Relaxed point defects in Cd2SnSiP4 (I-4)

Each is one defect in a periodic cell, named by the atoms that it adds and removes. Nearby atoms may have rearranged, and its site needn't be the most stable one. Unless it was free, the lattice is the bulk crystal's, which may come from another functional.

As in place of one Sn atom (AsCd12P24Si6Sn5, charge +1), relaxed in HSE06:
48
Lattice="2.905 -8.7151 -5.5242 2.905 8.7151 -5.5242 8.7151 -2.905 5.5242" pbc="T T T"
Cd 5.797 -2.899 -8.248
Si 8.677 0.038 -8.24
P 4.233 -4.526 -6.995
P 7.308 -1.232 -6.881
P 4.333 1.216 -6.91
Sn 5.802 -5.816 -5.531
Cd 2.917 -2.905 -5.52
Cd 8.753 -2.923 -5.493
As 5.809 0.001 -5.536
Cd 2.909 2.9 -5.507
P 7.017 1.498 -4.154
P 12.927 -4.27 -4.064
P 7.103 -4.246 -4.051
P 4.607 -1.48 -4.143
P 4.51 -7.376 -4.038
P 10.409 -1.585 -4.013
P 4.513 4.259 -4.04
Cd 8.723 -5.819 -2.765
Si 5.854 -2.867 -2.792
Cd 2.904 0.02 -2.8
Cd 8.708 -0.023 -2.804
Si 5.758 2.864 -2.785
Cd 8.715 5.801 -2.765
Cd 2.931 -5.808 -2.735
Si 11.666 -2.969 -2.737
P 10.289 -10.022 -1.49
P 7.149 -7.418 -1.459
P 10.287 -4.213 -1.47
P 4.476 -4.128 -1.514
P 1.336 -1.601 -1.514
P 7.139 -1.581 -1.47
P 4.463 1.582 -1.466
P 10.283 1.582 -1.511
P 7.136 4.152 -1.52
Sn 8.744 -8.721 -0.01
Cd 5.787 -5.796 -0.043
Sn 2.887 -2.881 -0.014
Sn 8.704 -2.91 -0.019
Cd 0.009 -0.005 -0.011
Sn 8.714 2.874 -0.023
Cd 5.779 -0.018 0.056
P 10.022 -7.156 1.493
P 7.417 -4.492 1.459
P 4.125 -1.34 1.543
P 9.984 -1.338 1.462
P 7.432 1.325 1.479
Si 8.712 -5.82 2.746
Si 8.713 -0.009 2.761

As in place of one Sn atom (AsCd12P24Si6Sn5, atomic moments summing to 0.5 μB), relaxed in HSE06:
48
Lattice="2.905 -8.7151 -5.5242 2.905 8.7151 -5.5242 8.7151 -2.905 5.5242" pbc="T T T"
Cd 5.812 -2.887 -8.258
Si 8.709 -0.002 -8.272
Cd 5.821 2.891 -8.264
P 4.237 -4.52 -7
P 7.357 -1.252 -6.958
P 4.282 1.251 -6.961
Sn 5.811 -5.817 -5.537
Cd 2.923 -2.902 -5.508
Cd 8.713 -2.894 -5.512
As 5.802 -0.01 -5.537
Cd 2.916 2.893 -5.522
Cd 8.694 2.889 -5.526
Cd 2.911 8.709 -5.516
P 4.568 -1.543 -4.074
P 7.032 1.536 -4.102
P 4.531 -7.384 -4.043
P 7.091 -4.244 -4.047
P 12.906 -4.248 -4.048
P 10.357 -1.571 -4.038
P 4.52 4.253 -4.043
Cd 8.72 -5.812 -2.766
Si 5.812 -2.899 -2.77
Cd 2.916 0.002 -2.785
Cd 8.692 -0.002 -2.799
Si 5.797 2.89 -2.778
Si 11.619 2.892 -2.766
Si 11.636 -2.919 -2.747
P 10.289 -10.018 -1.479
P 7.145 -7.419 -1.475
P 4.48 -4.188 -1.482
P 10.292 -4.208 -1.473
P 1.332 -1.61 -1.491
P 7.144 -1.61 -1.481
P 4.478 1.602 -1.48
P 10.279 1.593 -1.493
P 7.134 4.189 -1.487
Sn 8.721 -8.717 -0.011
Sn 2.901 -2.902 -0.015
Sn 8.71 -2.913 -0.015
Cd 5.807 -0.011 0.011
Sn 8.712 2.897 -0.017
P 10.009 -7.155 1.486
P 7.43 -4.493 1.467
P 4.176 -1.341 1.488
P 9.992 -1.34 1.471
P 7.436 1.328 1.477
Cd 5.813 -2.915 2.757
Si 8.715 -0.009 2.764

As in place of one Sn atom (AsCd12P24Si6Sn5, charge -1), relaxed in HSE06:
48
Lattice="2.905 -8.7151 -5.5242 2.905 8.7151 -5.5242 8.7151 -2.905 5.5242" pbc="T T T"
Cd 5.815 0.007 -11.006
Cd 5.845 -2.861 -8.267
Cd 5.819 2.899 -8.264
P 4.255 -4.501 -6.998
P 7.406 -1.238 -7.024
P 4.249 1.301 -6.999
Sn 5.828 -5.803 -5.53
Cd 2.948 -2.884 -5.483
Cd 8.675 -2.856 -5.534
As 5.791 -0.018 -5.531
Cd 2.923 2.892 -5.522
Cd 8.704 2.857 -5.478
P 10.316 -1.551 -4.06
P 7.04 1.555 -4.061
P 4.56 -7.378 -4.039
P 7.092 -4.227 -4.035
P 12.889 -4.218 -4.022
P 4.538 -1.585 -3.98
P 4.535 4.249 -4.042
Si 5.849 -8.743 -2.781
Cd 8.731 -5.792 -2.757
Cd 8.689 0.022 -2.788
Si 5.831 2.908 -2.77
Si 5.781 -2.922 -2.734
Si 11.616 -2.857 -2.747
Cd 2.923 -0.013 -2.742
Si 11.624 2.896 -2.743
P 10.3 -10.003 -1.463
P 7.157 -7.414 -1.488
P 10.312 -4.192 -1.465
P 1.321 -1.609 -1.451
P 7.165 -1.633 -1.484
P 4.492 1.625 -1.478
P 10.277 1.607 -1.466
P 7.134 4.219 -1.46
P 4.492 -4.236 -1.433
Sn 8.714 -8.702 -0.004
Sn 2.919 -2.909 -0.006
Sn 8.724 -2.912 0
Cd 5.853 0.006 -0.032
Sn 8.716 2.928 -0.006
P 4.242 -1.329 1.436
P 10.005 -7.135 1.485
P 7.444 -4.488 1.488
P 10.004 -1.338 1.493
P 7.45 1.342 1.484
Cd 5.821 -2.904 2.768
Si 8.73 0.005 2.776

Se in place of one P atom (Cd12P23SeSi6Sn6, charge -1), relaxed in r2SCAN:
48
Lattice="2.905 -8.7151 -5.5242 2.905 8.7151 -5.5242 8.7151 -2.905 5.5242" pbc="T T T"
Cd 5.811 0.016 -11.022
Cd 5.847 -2.905 -8.366
Cd 5.855 2.853 -8.243
P 7.54 -1.278 -7.13
P 4.224 -4.488 -7.016
P 4.217 1.309 -7.013
Sn 5.184 -0.912 -6.199
Cd 8.672 -2.896 -5.575
Sn 5.81 -5.746 -5.523
Cd 8.755 2.821 -5.478
Cd 2.912 -2.924 -5.397
P 4.577 -7.38 -4.068
P 12.882 -4.187 -4.054
P 10.276 -1.565 -4.114
Se 6.904 1.444 -4.129
P 4.537 4.226 -4.086
P 7.092 -4.185 -4.029
P 4.453 -1.555 -3.796
Si 5.922 -8.708 -2.823
Cd 8.764 -5.727 -2.762
Si 11.582 -2.817 -2.785
Cd 8.732 -0.02 -2.757
Si 5.815 2.949 -2.761
Si 5.772 -2.917 -2.699
Si 11.624 2.878 -2.741
Cd 2.873 0.062 -2.64
P 10.296 -10.005 -1.479
P 7.214 -7.383 -1.517
P 7.169 -1.631 -1.463
P 10.274 1.603 -1.468
P 4.492 1.684 -1.454
P 7.152 4.226 -1.492
P 4.516 -4.265 -1.407
P 10.326 -4.162 -1.445
P 1.303 -1.629 -1.441
Cd 5.874 0.046 -0.059
Sn 8.719 -8.709 -0.015
Sn 2.938 -2.903 -0.015
Sn 8.724 -2.912 0.017
Cd 11.614 -0.028 0
Sn 8.721 2.941 -0.011
P 4.287 -1.306 1.392
P 10.004 -7.189 1.524
P 7.434 -4.507 1.501
P 10.003 -1.327 1.505
P 7.436 1.365 1.48
Cd 5.821 -2.886 2.741
Si 8.711 0.011 2.764

Se in place of one P atom (Cd12P23SeSi6Sn6, atomic moments summing to 0.6 μB), relaxed in r2SCAN:
48
Lattice="2.905 -8.7151 -5.5242 2.905 8.7151 -5.5242 8.7151 -2.905 5.5242" pbc="T T T"
Cd 5.76 -2.967 -8.363
Si 8.72 -0.064 -8.325
Cd 5.791 2.855 -8.278
P 7.395 -1.418 -7.157
P 4.232 -4.536 -7.002
P 4.205 1.226 -7.05
Sn 5.865 -0.079 -5.629
Sn 5.802 -5.823 -5.517
Cd 8.635 -2.851 -5.482
Sn 11.621 -0.006 -5.522
Cd 2.96 2.832 -5.522
Cd 2.915 8.69 -5.519
P 12.894 -4.234 -4.054
P 4.524 -1.612 -4.068
P 10.298 -1.572 -4.073
P 4.545 4.208 -4.057
P 4.527 -7.412 -4.046
P 7.092 -4.258 -4.03
Se 7.222 1.704 -3.847
Cd 8.704 -5.839 -2.757
Si 5.781 -2.932 -2.778
Si 11.573 -2.922 -2.794
Cd 2.957 -0.008 -2.787
Cd 8.722 5.82 -2.735
Cd 8.868 -0.088 -2.581
Si 5.813 3.047 -2.625
P 10.302 -10.014 -1.462
P 7.127 -7.473 -1.487
P 4.467 -4.232 -1.48
P 10.269 -4.222 -1.485
P 1.368 -1.61 -1.479
P 7.13 -1.641 -1.478
P 4.499 1.638 -1.472
P 10.349 1.63 -1.408
P 7.152 4.292 -1.363
Cd 5.947 -5.731 -0.067
Cd 11.616 -5.826 -0.001
Sn 2.924 -2.914 0.004
Sn 8.724 -2.913 0.008
Cd 5.831 0.004 -0.017
Sn 8.712 2.902 0.019
P 10.01 -7.155 1.489
P 7.45 -4.466 1.526
P 4.246 -1.343 1.45
P 10.02 -1.34 1.487
P 7.427 1.314 1.485
Si 8.745 -5.821 2.778
Si 8.719 -0.02 2.763

Se in place of one P atom (Cd24P47SeSi12Sn12, charge +1), relaxed in r2SCAN:
96
Lattice="-8.7151 -8.7151 -5.5242 8.7151 -8.7151 -5.5242 5.8101 -5.8101 11.0483" pbc="T T T"
P 1.612 -16.099 -9.578
Cd 0.004 -14.524 -8.311
P 1.605 -18.759 -7.023
P -4.231 -12.916 -7.005
P 1.557 -12.908 -7.01
Cd 3.039 -14.435 -5.635
Sn 0.001 -11.598 -5.522
Sn 5.817 -11.607 -5.531
P 4.551 -19.042 -4.077
Se 1.262 -15.861 -4.054
P -1.31 -13.178 -4.054
P -4.522 -10.047 -4.056
P 4.512 -7.38 -4.05
P 4.527 -13.172 -4.026
P 1.292 -10.032 -4.049
P 7.102 -10.04 -4.044
P -1.291 -7.387 -4.049
Si 5.818 -14.525 -2.763
Cd -2.921 -11.606 -2.753
Cd 2.905 -11.589 -2.767
Cd 8.707 -11.646 -2.788
Si -5.811 -8.714 -2.783
Si 0.001 -8.708 -2.76
Si 5.8 -8.714 -2.772
Cd -2.896 -5.812 -2.769
Cd 2.9 -5.806 -2.764
Cd 3.045 -17.552 -2.655
Si -0.074 -14.435 -2.684
P 4.481 -21.633 -1.48
P -1.334 -15.822 -1.465
P 4.485 -15.803 -1.468
P 1.341 -13.21 -1.47
P 7.138 -13.235 -1.474
P -1.319 -10.014 -1.484
P 4.485 -10 -1.473
P -4.465 -7.454 -1.489
P 1.33 -7.418 -1.481
P 7.131 -7.406 -1.495
P -1.33 -4.199 -1.474
Sn 8.638 -8.842 -0.111
Cd 5.819 -17.434 0.005
Sn 2.896 -14.531 0.019
Sn 8.714 -14.533 -0.002
Cd -0.006 -11.608 0.021
Cd 5.791 -11.633 -0.004
Sn -2.879 -8.722 -0.001
Sn 2.897 -8.713 -0.003
Cd 0 -5.812 -0.002
Cd 5.788 -5.815 0.006
Sn 2.903 -2.911 -0.006
Cd 0 -0.005 -0.004
P 4.194 -18.76 1.473
P 1.611 -16.106 1.489
P 7.421 -16.098 1.48
P -1.604 -12.966 1.484
P 4.189 -12.951 1.484
P 10.003 -12.96 1.479
P 1.615 -10.285 1.482
P 7.403 -10.296 1.496
P -1.61 -7.141 1.482
P 4.184 -7.141 1.478
P 1.618 -4.488 1.472
Si 2.911 -17.434 2.767
Si 8.714 -17.429 2.76
Cd 0.004 -14.532 2.777
Cd 5.814 -14.521 2.761
Cd 11.62 -14.532 2.766
Si -2.888 -11.637 2.769
Si 2.902 -11.616 2.767
Si 8.723 -11.628 2.76
Cd 0.006 -8.716 2.77
Cd 5.783 -8.703 2.765
Si 2.902 -5.811 2.768
P 4.236 -16.133 4.041
P 10.038 -16.138 4.046
P 1.578 -12.912 4.048
P 7.388 -12.904 4.045
P -1.574 -10.327 4.044
P 4.233 -10.327 4.049
P 4.242 -4.524 4.042
P 10.036 -10.323 4.05
P 1.579 -7.105 4.052
Cd 2.907 -14.524 5.522
Cd 8.714 -14.522 5.516
Sn 0.002 -11.618 5.519
Sn 5.807 -11.618 5.525
Sn 11.624 -11.628 5.526
Cd 2.899 -8.722 5.53
Cd 8.713 -8.718 5.545
Sn 5.798 -5.812 5.541
Cd 2.909 -2.941 5.532
P 1.287 -10.052 7.009
P 7.094 -10.046 7.004
P 4.511 -7.392 7.006
Si 5.808 -8.715 8.292
P 7.138 -7.426 9.572

Se in place of one P atom (Cd12P23SeSi6Sn6, charge +1), relaxed in HSE06:
48
Lattice="2.905 -8.7151 -5.5242 2.905 8.7151 -5.5242 8.7151 -2.905 5.5242" pbc="T T T"
Cd 5.796 -2.918 -8.302
P 4.236 -4.508 -6.996
P 7.41 -1.328 -7.021
P 4.226 1.304 -7.019
Sn 5.734 -0.123 -5.641
Sn 5.794 -5.808 -5.526
Cd 8.707 -2.925 -5.498
Cd 2.898 2.899 -5.511
Cd 2.906 8.708 -5.519
P 12.907 -4.25 -4.053
P 10.37 -1.601 -4.079
Se 7.052 1.562 -4.059
P 4.525 4.25 -4.064
P 4.523 -7.385 -4.047
P 7.09 -4.252 -4.038
P 4.514 -1.575 -4.028
Si 5.809 -8.714 -2.774
Cd 2.914 -5.809 -2.775
Cd 8.727 -5.813 -2.76
Si 5.818 -2.911 -2.764
Si 11.623 -2.929 -2.768
Cd 2.889 0.017 -2.764
Cd 8.848 -0.115 -2.664
Si 5.742 2.984 -2.685
P 10.303 -10.011 -1.477
P 7.151 -7.44 -1.483
P 4.47 -4.193 -1.485
P 10.289 -4.202 -1.473
P 1.333 -1.608 -1.481
P 7.133 -1.604 -1.472
P 4.469 1.611 -1.464
P 10.293 1.62 -1.474
P 7.159 4.216 -1.475
Cd 5.937 -5.724 -0.09
Sn 8.733 -8.72 -0.019
Cd 11.607 -5.82 0.01
Sn 2.91 -2.887 -0.015
Sn 8.721 -2.9 -0.008
Cd 5.815 0.008 0.018
Sn 8.71 2.895 -0.001
P 9.993 -7.153 1.481
P 7.443 -4.455 1.502
P 4.187 -1.328 1.474
P 9.994 -1.327 1.477
P 7.435 1.332 1.483
Si 8.724 -5.814 2.762
Cd 5.814 -2.874 2.761
Si 8.719 0.002 2.769

Se in place of one P atom (Cd12P23SeSi6Sn6, atomic moments summing to 0.6 μB), relaxed in HSE06:
48
Lattice="2.905 -8.7151 -5.5242 2.905 8.7151 -5.5242 8.7151 -2.905 5.5242" pbc="T T T"
Cd 5.76 -2.975 -8.367
Si 8.719 -0.064 -8.324
Cd 5.789 2.851 -8.279
P 7.39 -1.419 -7.155
P 4.23 -4.538 -6.999
P 4.209 1.217 -7.047
Sn 5.876 -0.074 -5.636
Sn 5.801 -5.822 -5.522
Cd 2.903 -2.916 -5.519
Cd 8.639 -2.846 -5.474
Sn 11.62 -0.005 -5.524
Cd 2.963 2.827 -5.516
Cd 2.915 8.69 -5.52
P 12.89 -4.239 -4.055
P 4.541 -1.601 -4.074
P 10.306 -1.565 -4.066
P 4.558 4.207 -4.062
P 4.533 -7.409 -4.049
P 7.085 -4.261 -4.033
Se 7.207 1.7 -3.844
Cd 8.7 -5.842 -2.758
Si 5.785 -2.931 -2.776
Si 11.572 -2.926 -2.792
Cd 2.961 -0.007 -2.792
Cd 8.721 5.819 -2.737
Cd 8.863 -0.081 -2.58
Si 5.822 3.047 -2.623
P 10.297 -10.011 -1.461
P 7.124 -7.476 -1.482
P 4.46 -4.225 -1.481
P 10.264 -4.222 -1.484
P 1.37 -1.612 -1.483
P 7.133 -1.644 -1.474
P 4.497 1.645 -1.471
P 10.354 1.633 -1.401
P 7.155 4.294 -1.355
Cd 5.931 -5.735 -0.062
Sn 2.922 -2.911 0
Sn 8.724 -2.916 0.005
Cd 5.831 0.007 -0.017
Sn 8.714 2.9 0.015
P 4.239 -1.344 1.446
P 10.005 -7.159 1.484
P 7.454 -4.465 1.52
P 10.011 -1.345 1.486
P 7.433 1.318 1.483
Si 8.744 -5.821 2.775
Si 8.717 -0.02 2.764

Se in place of one P atom (Cd12P23SeSi6Sn6, charge -1), relaxed in HSE06:
48
Lattice="2.905 -8.7151 -5.5242 2.905 8.7151 -5.5242 8.7151 -2.905 5.5242" pbc="T T T"
Cd 5.813 0.016 -11.021
Cd 5.839 -2.912 -8.374
Cd 5.854 2.85 -8.244
P 7.532 -1.28 -7.137
P 4.223 -4.488 -7.015
P 4.221 1.301 -7.011
Sn 5.176 -0.924 -6.214
Cd 8.67 -2.886 -5.569
Sn 5.806 -5.747 -5.528
Cd 8.749 2.83 -5.472
Cd 2.907 2.876 -5.52
Cd 2.912 -2.923 -5.395
P 4.584 -7.378 -4.069
P 12.877 -4.193 -4.057
P 10.282 -1.555 -4.11
Se 6.894 1.444 -4.131
P 4.551 4.222 -4.083
P 7.082 -4.189 -4.032
P 4.466 -1.545 -3.807
Si 5.923 -8.705 -2.818
Cd 8.764 -5.727 -2.761
Si 11.585 -2.819 -2.787
Cd 8.727 -0.014 -2.753
Si 5.832 2.949 -2.756
Si 5.768 -2.919 -2.698
Si 11.625 2.88 -2.742
Cd 2.877 0.062 -2.645
P 10.292 -10.002 -1.477
P 7.212 -7.38 -1.511
P 7.169 -1.636 -1.464
P 10.278 1.608 -1.463
P 4.493 1.691 -1.456
P 7.156 4.227 -1.476
P 4.508 -4.261 -1.405
P 10.332 -4.163 -1.447
P 1.307 -1.632 -1.44
Cd 5.866 0.044 -0.059
Sn 8.718 -8.707 -0.017
Sn 2.936 -2.903 -0.013
Sn 8.73 -2.914 0.009
Sn 8.723 2.934 -0.01
P 4.278 -1.31 1.395
P 9.997 -7.192 1.523
P 7.444 -4.498 1.498
P 9.996 -1.332 1.503
P 7.438 1.363 1.475
Cd 5.82 -2.889 2.746
Si 8.71 0.011 2.767

In in place of one Cd atom (Cd11InP24Si6Sn6, charge +1), loosely relaxed in r2SCAN:
48
Lattice="2.905 -8.7151 -5.5242 2.905 8.7151 -5.5242 8.7151 -2.905 5.5242" pbc="T T T"
Cd 5.833 -2.923 -8.277
Si 8.708 -0.03 -8.29
Cd 5.787 2.927 -8.279
P 4.232 -4.518 -7.005
P 7.381 -1.302 -6.999
P 4.245 1.292 -7.009
Sn 5.822 -5.802 -5.552
Cd 8.705 -2.924 -5.517
Sn 5.809 -0.003 -5.525
Sn 11.599 0.01 -5.512
Cd 2.909 2.897 -5.528
Cd 8.709 2.899 -5.531
Sn 5.817 5.8 -5.51
In 2.905 8.712 -5.524
P 4.502 -7.385 -4.055
P 12.93 -4.243 -4.058
P 4.513 -1.58 -4.052
P 10.323 -1.583 -4.053
P 4.517 4.224 -4.05
P 7.093 -4.249 -4.038
P 7.107 1.57 -4.05
Cd 8.722 -5.812 -2.766
Si 5.803 -2.909 -2.77
Si 11.626 -2.89 -2.772
Cd 2.93 0.013 -2.776
Cd 8.707 -0.007 -2.767
Si 5.814 2.894 -2.774
Si 11.591 2.908 -2.777
Cd 8.701 5.787 -2.771
P 10.289 -10.021 -1.473
P 7.135 -7.428 -1.497
P 4.469 -4.196 -1.485
P 10.304 -4.2 -1.502
P 1.326 -1.598 -1.477
P 7.137 -1.618 -1.486
P 4.491 1.606 -1.48
P 10.293 1.601 -1.488
P 7.134 4.191 -1.477
Cd 11.62 -5.805 -0.006
Sn 8.722 -2.907 -0.025
Cd 5.825 -0.004 -0.001
Sn 8.708 2.881 -0.026
P 10 -7.122 1.475
P 7.419 -4.472 1.461
P 4.204 -1.33 1.477
P 10.016 -1.345 1.471
P 7.433 1.32 1.488
Si 8.741 -0.014 2.748

In in place of one Cd atom (Cd11InP24Si6Sn6, charge -1), relaxed in r2SCAN:
48
Lattice="2.905 -8.7151 -5.5242 2.905 8.7151 -5.5242 8.7151 -2.905 5.5242" pbc="T T T"
In 5.509 2.659 -8.748
Cd 5.782 -2.906 -8.258
P 4.207 -4.558 -6.986
P 7.398 -1.305 -7.005
P 4.2 1.258 -6.961
Cd 2.882 -8.613 -5.469
Sn 5.831 -5.833 -5.523
Cd 2.892 -2.925 -5.489
Cd 8.709 -2.894 -5.476
Sn 5.841 0.003 -5.515
Sn 11.936 -0.138 -5.314
P 4.542 -1.595 -4.055
P 7.12 1.612 -4.063
P 4.512 4.265 -4.052
P 4.664 -7.454 -3.996
P 7.126 -4.283 -4.018
P 12.898 -4.214 -4.022
P 10.325 -1.581 -3.987
Si 5.776 -2.979 -2.774
Cd 2.898 -0.009 -2.797
Cd 8.72 0.039 -2.763
Si 5.804 2.92 -2.783
Si 5.935 -8.769 -2.721
Cd 8.672 -5.92 -2.688
Si 11.565 -2.948 -2.72
P 10.295 -10.084 -1.635
P 4.364 -4.333 -1.633
P 10.251 -4.25 -1.453
P 7.115 -1.639 -1.52
P 4.482 1.612 -1.517
P 10.266 1.706 -1.48
P 7.114 4.219 -1.473
P 1.299 -1.514 -1.419
P 7.276 -7.615 -1.342
Cd 5.826 -5.864 -0.146
Sn 2.899 -2.945 -0.089
Sn 8.687 -2.896 -0.016
Cd 5.824 -0.002 -0.032
Cd 11.635 0.074 -0.048
Sn 8.68 2.937 0.019
P 7.304 -4.416 1.42
P 4.192 -1.35 1.402
P 10.044 -1.319 1.408
P 7.422 1.317 1.469
P 9.887 -6.89 1.59
Cd 5.719 -2.901 2.672
Si 8.715 -0.052 2.706
Si 8.604 -5.59 2.792

In in place of one Cd atom (Cd11InP24Si6Sn6, atomic moments summing to 0.4 μB), relaxed in r2SCAN:
48
Lattice="2.905 -8.7151 -5.5242 2.905 8.7151 -5.5242 8.7151 -2.905 5.5242" pbc="T T T"
Cd 5.799 -2.912 -8.281
P 4.224 -4.54 -7.006
P 7.391 -1.303 -7.012
P 4.259 1.311 -7.017
Sn 5.807 -5.827 -5.533
Cd 8.71 -2.913 -5.516
Cd 14.513 -2.902 -5.525
Sn 5.825 -0.004 -5.532
Cd 8.693 2.891 -5.537
Sn 5.797 5.793 -5.53
P 4.516 -1.59 -4.064
P 4.572 -7.452 -4.039
P 7.096 -4.259 -4.047
P 12.906 -4.237 -4.044
P 10.33 -1.573 -4.045
P 7.098 1.57 -4.039
P 4.507 4.226 -4.042
In 2.869 -5.836 -2.96
Si 5.862 -8.761 -2.766
Cd 8.72 -5.826 -2.758
Si 5.78 -2.945 -2.789
Si 11.62 -2.905 -2.774
Cd 2.895 -0.015 -2.781
Cd 8.702 -0.013 -2.755
Si 5.799 2.895 -2.763
Si 11.561 2.955 -2.765
Cd 8.691 5.794 -2.791
P 10.277 -10.025 -1.491
P 7.148 -7.44 -1.468
P 4.419 -4.255 -1.521
P 10.293 -4.191 -1.482
P 1.317 -1.61 -1.477
P 7.106 -1.642 -1.496
P 4.468 1.596 -1.489
P 10.273 1.619 -1.484
P 7.128 4.189 -1.474
Sn 8.735 -8.719 0.007
Cd 11.624 -5.815 -0.02
Sn 8.687 -2.914 -0.011
Cd 5.804 -0.013 -0.009
Cd 11.614 0.009 -0.008
Sn 8.701 2.901 -0.001
P 9.952 -7.058 1.484
P 7.37 -4.461 1.471
P 4.219 -1.365 1.47
P 9.998 -1.343 1.46
P 7.415 1.313 1.473
Si 8.701 -0.026 2.746

In in place of one Cd atom (Cd11InP24Si6Sn6, charge -3), relaxed in r2SCAN:
48
Lattice="2.905 -8.7151 -5.5242 2.905 8.7151 -5.5242 8.7151 -2.905 5.5242" pbc="T T T"
Cd 5.814 -2.799 -8.425
Si 8.866 -0.264 -8.107
P 4.183 -4.396 -7.296
P 4.313 1.328 -7.12
P 7.387 -1.445 -6.878
Cd 2.979 -8.571 -5.46
Sn 5.798 -0.001 -5.535
Cd 8.713 -3.008 -5.36
Sn 5.302 -5.573 -5.253
Sn 12.069 -0.228 -5.218
P 12.853 -4.119 -4.105
P 4.505 4.263 -4.102
P 4.501 -1.585 -4.046
P 10.275 -1.564 -3.96
P 7.043 1.618 -4.04
P 7.104 -4.303 -3.923
P 4.755 -7.673 -3.833
In 2.929 -5.855 -3.346
Cd 2.93 0.093 -2.751
Cd 8.684 0.071 -2.753
Cd 8.624 -5.993 -2.653
Si 5.818 -2.916 -2.746
Si 11.558 -2.895 -2.735
Si 5.711 2.918 -2.732
P 4.456 -4.301 -1.581
P 10.238 -4.21 -1.491
P 7.049 -1.539 -1.456
P 10.276 1.74 -1.491
P 7.107 4.238 -1.502
P 1.346 -1.504 -1.413
P 4.265 1.837 -1.391
P 7.317 -7.742 -1.26
Cd 5.854 -5.957 -0.121
Cd 11.618 -5.823 -0.07
Sn 2.94 -2.949 -0.071
Sn 8.673 -2.863 -0.054
Cd 11.679 0.036 -0.149
Cd 5.604 0.122 -0.08
Sn 8.655 2.956 0.003
P 10.059 -1.293 1.322
P 7.352 -4.45 1.391
P 7.341 1.326 1.371
P 4.254 -1.436 1.46
P 9.936 -6.853 1.579
Si 8.72 0.02 2.571
Cd 5.84 -2.928 2.701
Si 8.663 -5.585 2.788
P 7.509 -1.339 3.839

In in place of one Cd atom (Cd11InP24Si6Sn6, charge -2, atomic moments summing to 0.5 μB), relaxed in r2SCAN:
48
Lattice="2.905 -8.7151 -5.5242 2.905 8.7151 -5.5242 8.7151 -2.905 5.5242" pbc="T T T"
Cd 5.862 -2.811 -8.419
Si 8.798 -0.282 -8.169
P 4.183 -4.354 -7.299
P 4.372 1.376 -7.148
P 7.399 -1.447 -6.864
Cd 2.951 2.873 -5.609
Cd 2.976 -8.694 -5.499
Sn 5.798 0.003 -5.549
Cd 8.68 2.846 -5.542
Cd 8.744 -3.013 -5.383
Sn 5.351 -5.59 -5.325
P 12.873 -4.162 -4.095
P 4.492 -1.577 -4.055
P 4.514 4.219 -4.079
P 7.089 -4.261 -3.961
P 10.335 -1.545 -4.013
P 7.053 1.581 -4.019
P 4.731 -7.731 -3.94
In 3.155 -5.758 -3.249
Si 5.825 -2.884 -2.759
Si 11.635 -2.856 -2.758
Cd 8.671 -5.865 -2.724
Cd 8.686 0.023 -2.748
Cd 2.932 0.082 -2.745
Si 5.735 2.889 -2.715
P 10.362 -9.982 -1.475
P 4.486 -4.235 -1.526
P 10.267 -4.137 -1.5
P 1.356 -1.601 -1.491
P 10.279 1.65 -1.47
P 7.133 4.201 -1.484
P 7.146 -7.542 -1.424
P 7.055 -1.532 -1.443
P 4.281 1.813 -1.387
Cd 11.62 -5.803 -0.096
Cd 5.586 0.102 -0.053
Sn 2.931 -2.952 -0.019
Sn 8.659 -2.866 -0.031
Sn 8.673 2.912 0.015
Sn 8.789 -8.717 0.051
P 7.382 -4.476 1.446
P 9.987 -1.305 1.413
P 7.316 1.316 1.401
P 9.971 -7.022 1.496
P 4.288 -1.469 1.51
Si 8.685 0.063 2.657
Si 8.669 -5.746 2.756
Cd 5.89 -2.938 2.788

In in place of one Cd atom (Cd11InP24Si6Sn6, charge +1), relaxed in HSE06:
48
Lattice="2.905 -8.7151 -5.5242 2.905 8.7151 -5.5242 8.7151 -2.905 5.5242" pbc="T T T"
Cd 5.834 -2.926 -8.277
Si 8.709 -0.035 -8.283
Cd 5.786 2.928 -8.279
P 4.234 -4.519 -7.006
P 7.376 -1.302 -6.992
P 4.247 1.291 -7.005
Sn 5.819 -5.802 -5.557
Cd 8.705 -2.927 -5.513
Sn 5.809 -0.002 -5.527
Sn 11.592 0.012 -5.51
Cd 2.911 2.899 -5.527
Cd 8.707 2.902 -5.529
Sn 5.821 5.798 -5.508
P 4.516 -7.379 -4.051
P 12.916 -4.252 -4.055
P 4.52 -1.576 -4.054
P 10.325 -1.58 -4.052
P 7.1 1.567 -4.053
P 4.525 4.226 -4.05
P 7.082 -4.256 -4.039
Cd 8.721 -5.81 -2.768
Si 5.802 -2.908 -2.769
Si 11.626 -2.885 -2.768
Cd 2.933 0.013 -2.777
Cd 8.704 -0.008 -2.768
Si 5.815 2.893 -2.771
Si 11.586 2.908 -2.778
Cd 8.701 5.787 -2.771
P 10.28 -10.004 -1.475
P 7.136 -7.427 -1.497
P 4.465 -4.192 -1.487
P 10.303 -4.199 -1.502
P 1.336 -1.611 -1.48
P 7.141 -1.624 -1.483
P 4.488 1.61 -1.476
P 10.29 1.6 -1.489
P 7.138 4.186 -1.474
Cd 11.621 -5.804 -0.004
Sn 8.726 -2.909 -0.029
Cd 5.826 -0.003 -0.001
Sn 8.712 2.877 -0.032
In 11.618 5.808 -0.002
P 9.995 -7.123 1.472
P 7.425 -4.467 1.456
P 4.202 -1.332 1.477
P 10.014 -1.349 1.465
P 7.44 1.325 1.486
Si 8.747 -0.012 2.744
